Relaxed crystal structures

K2CdSiS4 (C2), relaxed in r2SCAN+rVV10:
{"group": "C2", "cell": {"a": 9.879, "b": 8.119, "c": 7.106, "beta": 134.08}, "sites": [["K", "2a", 0, 0, 0], ["K", "2b", 0, 0.2285, 0.5], ["Cd", "2a", 0, 0.4833, 0], ["Si", "2b", 0, 0.7249, 0.5], ["S", "4c", 0.1547, 0.5876, 0.4454], ["S", "4c", 0.2055, 0.8559, 0.8595]]}

CdCr2S4 (Fd-3m), relaxed in r2SCAN+rVV10:
{"group": "Fd-3m", "origin": 2, "cell": {"a": 10.245}, "sites": [["Cd", "8a", 0.125, 0.125, 0.125], ["Cr", "16d", 0.5, 0.5, 0.5], ["S", "32e", 0.265, 0.265, 0.265]]}

CdMn3S4 (Pmn21), relaxed in r2SCAN+rVV10:
{"group": "Pmn2_1", "cell": {"a": 7.941, "b": 6.859, "c": 6.493}, "sites": [["Cd", "2a", 0, 0.835, 0], ["Mn", "2a", 0, 0.1718, 0.5004], ["Mn", "4b", 0.2512, 0.3343, -0.0018], ["S", "2a", 0, 0.8383, 0.3915], ["S", "2a", 0, 0.1827, 0.8684], ["S", "4b", 0.2405, 0.3391, 0.3674]]}

Cd2Mn3Fe2S8 (Cm), relaxed in r2SCAN+rVV10:
{"group": "Cm", "cell": {"a": 13.307, "b": 7.817, "c": 6.32, "beta": 90.04}, "sites": [["Fe", "2a", 0, 0, 0], ["Fe", "2a", 0.6613, 0, 0.518], ["Mn", "2a", 0.1681, 0, 0.5046], ["Mn", "4b", 0.4256, 0.2432, 0.5179], ["Cd", "4b", 0.2546, 0.2689, -0.0009], ["S", "2a", 0.0002, 0, 0.3614], ["S", "2a", 0.5065, 0, 0.3773], ["S", "4b", 0.2509, 0.2605, 0.4073], ["S", "2a", 0.1627, 0, 0.8784], ["S", "2a", 0.6437, 0, 0.8693], ["S", "4b", 0.4333, 0.2547, 0.885]]}

Ag3Cd2Fe3S8 (Cc), relaxed in r2SCAN+rVV10:
{"group": "Cc", "cell": {"a": 13.355, "b": 7.982, "c": 13.003, "beta": 89.15}, "sites": [["Fe", "4a", 0, -0.014, 0], ["Fe", "4a", 0.6655, 0.0141, 0.2511], ["Fe", "4a", 0.4173, 0.2674, 0.2493], ["Ag", "4a", 0.4889, -0.0322, 0.0145], ["Ag", "4a", 0.1613, 0.0018, 0.2502], ["Ag", "4a", 0.4247, 0.7597, 0.2504], ["Cd", "4a", 0.2574, 0.2482, 0.0061], ["Cd", "4a", 0.2443, 0.7312, -0.0013], ["S", "4a", 0.9892, 0.9886, 0.1715], ["S", "4a", 0.5027, 0.0351, 0.2009], ["S", "4a", 0.2513, 0.2735, 0.2027], ["S", "4a", 0.2471, 0.7383, 0.1903], ["S", "4a", 0.6605, 0.0193, 0.4238], ["S", "4a", 0.1616, 0.0027, 0.4441], ["S", "4a", 0.4237, 0.2876, 0.424], ["S", "4a", 0.4336, 0.7506, 0.4417]]}

Li3Cd2Fe3S8 (Cc), relaxed in r2SCAN+rVV10:
{"group": "Cc", "cell": {"a": 13.321, "b": 7.896, "c": 12.696, "beta": 89.32}, "sites": [["Fe", "4a", 0, -0.0099, 0], ["Fe", "4a", 0.6655, 0.0121, 0.2518], ["Fe", "4a", 0.4202, 0.2613, 0.2495], ["Li", "4a", 0.494, -0.0051, 0.0045], ["Li", "4a", 0.1638, -0.0019, 0.2488], ["Li", "4a", 0.422, 0.753, 0.2509], ["Cd", "4a", 0.2566, 0.2521, 0.0032], ["Cd", "4a", 0.2462, 0.7381, 0.0051], ["S", "4a", 0.9933, 0.9903, 0.1766], ["S", "4a", 0.503, 0.0243, 0.1968], ["S", "4a", 0.2529, 0.2684, 0.2054], ["S", "4a", 0.2501, 0.7425, 0.2007], ["S", "4a", 0.6563, 0.0095, 0.4291], ["S", "4a", 0.1603, 0.0008, 0.439], ["S", "4a", 0.4262, 0.2735, 0.4288], ["S", "4a", 0.4321, 0.746, 0.4373]]}

LiFeS2 (Pna21), relaxed in r2SCAN+rVV10:
{"group": "Pna2_1", "cell": {"a": 6.497, "b": 7.762, "c": 6.207}, "sites": [["Fe", "4a", 0.0751, 0.1257, 0], ["Li", "4a", 0.0844, 0.6215, -0.0043], ["S", "4a", 0.0651, 0.1119, 0.3598], ["S", "4a", 0.0977, 0.6402, 0.3893]]}

Cd2Mn5Fe2S10 (P1), relaxed in r2SCAN+rVV10:
{"group": "P1", "cell": {"a": 10.244, "b": 6.749, "c": 6.355, "alpha": 89.71, "beta": 90.15, "gamma": 109.75}, "sites": [["Fe", "1a", 0, 0, 0], ["Fe", "1a", 0.3853, 0.5205, 0.5111], ["Mn", "1a", 0.3714, 0.1872, -0.0003], ["Mn", "1a", 0.5822, 0.7767, 0.0024], ["Mn", "1a", 0.0175, 0.3399, 0.5139], ["Mn", "1a", 0.1861, 0.9076, 0.515], ["Mn", "1a", 0.7978, 0.7316, 0.5071], ["Cd", "1a", 0.8096, 0.3927, 0.0037], ["Cd", "1a", 0.5876, 0.1211, 0.5122], ["S", "1a", -0.0052, -0.0015, 0.3602], ["S", "1a", 0.2071, 0.5974, 0.3676], ["S", "1a", 0.3766, 0.1998, 0.3793], ["S", "1a", 0.5859, 0.7631, 0.3802], ["S", "1a", 0.8107, 0.4017, 0.4049], ["S", "1a", 0.0173, 0.3183, 0.8789], ["S", "1a", 0.1764, 0.9092, 0.8844], ["S", "1a", 0.391, 0.5189, 0.8579], ["S", "1a", 0.5775, 0.1156, 0.9097], ["S", "1a", 0.7977, 0.7496, 0.883]]}

Cd2Mn5Fe2S10 (P1), relaxed in r2SCAN+rVV10:
{"group": "P1", "cell": {"a": 6.747, "b": 6.712, "c": 10.238, "alpha": 83.86, "beta": 70.88, "gamma": 70.53}, "sites": [["Fe", "1a", 0, 0, 0], ["Fe", "1a", 0.7052, 0.4891, 0.6147], ["Mn", "1a", 0.8052, -0.0073, 0.41], ["Mn", "1a", 0.1852, 0.0035, 0.633], ["Mn", "1a", 0.6132, 0.0056, 0.8012], ["Mn", "1a", 0.9077, 0.4862, 0.1981], ["Mn", "1a", 0.5228, 0.4896, -0.0175], ["Cd", "1a", 0.4053, -0.0053, 0.202], ["Cd", "1a", 0.2914, 0.4848, 0.4226], ["S", "1a", 0.9677, 0.8614, 0.8237], ["S", "1a", 0.368, 0.8709, 0.9892], ["S", "1a", 0.8053, 0.8653, 0.2003], ["S", "1a", 0.1716, 0.8831, 0.4238], ["S", "1a", 0.5808, 0.8541, 0.6072], ["S", "1a", 0.8782, 0.3511, 1.0078], ["S", "1a", 0.2845, 0.3894, 0.1922], ["S", "1a", 0.6973, 0.3702, 0.4131], ["S", "1a", 0.0465, 0.3709, 0.6333], ["S", "1a", 0.4725, 0.3747, 0.7899]]}

Cd2Mn5Fe2S10 (C2), relaxed in r2SCAN+rVV10:
{"group": "C2", "cell": {"a": 19.839, "b": 5.527, "c": 7.762, "beta": 103.62}, "sites": [["Fe", "4c", 0.0969, 0.5, 0.7983], ["Cd", "4c", 0.201, -0.0076, 0.6047], ["Mn", "2b", 0, 0.0124, 0.5], ["Mn", "4c", 0.9129, 0.5, 0.7256], ["Mn", "4c", 0.1924, -0.0073, 0.0844], ["S", "4c", 0.0091, 0.2414, 0.7592], ["S", "4c", 0.0945, 0.7259, 0.5459], ["S", "4c", 0.1897, 0.2475, 0.3316], ["S", "4c", 0.3013, 0.7814, 0.1432], ["S", "4c", 0.404, 0.2389, 0.9715]]}

Cd2Mn5Fe2S10 (C2), relaxed in r2SCAN+rVV10:
{"group": "C2", "cell": {"a": 5.518, "b": 26.649, "c": 5.624, "beta": 90.08}, "sites": [["Fe", "2b", 0, 0.5, 0.5], ["Fe", "2b", 0, 0.0976, 0.5], ["Cd", "2a", 0, 0.5914, 0], ["Cd", "2b", 0, 0.7023, 0.5], ["Mn", "2a", 0, 0.2039, 0], ["Mn", "2a", 0, 0.8086, 0], ["Mn", "2b", 0, 0.3094, 0.5], ["Mn", "2a", 0, 0.408, 0], ["Mn", "2b", 0, 0.913, 0.5], ["S", "4c", 0.2331, 0.0468, 0.2859], ["S", "4c", 0.7793, 0.1483, 0.2497], ["S", "4c", 0.2401, 0.2567, 0.2393], ["S", "4c", 0.7428, 0.3589, 0.253], ["S", "4c", 0.2364, 0.459, 0.2488]]}

Cd2Mn5Fe2S10 (P-1), relaxed in r2SCAN+rVV10:
{"group": "P-1", "cell": {"a": 5.25, "b": 7.22, "c": 9.474, "alpha": 79.56, "beta": 74.09, "gamma": 89.71}, "sites": [["Cd", "2i", 0.2018, 0.098, 0.6019], ["Mn", "1a", 0, 0, 0], ["Mn", "2i", 0.1903, 0.5945, 0.6122], ["Mn", "2i", 0.3839, 0.2069, 0.1978], ["Fe", "2i", 0.4669, 0.6856, 0.1801], ["S", "1d", 0.5, 0, 0], ["S", "1e", 0.5, 0.5, 0], ["S", "2i", 0.1039, 0.7977, 0.8038], ["S", "2i", 0.1047, 0.3054, 0.8117], ["S", "2i", 0.3019, 0.8803, 0.3876], ["S", "2i", 0.303, 0.4174, 0.3903]]}
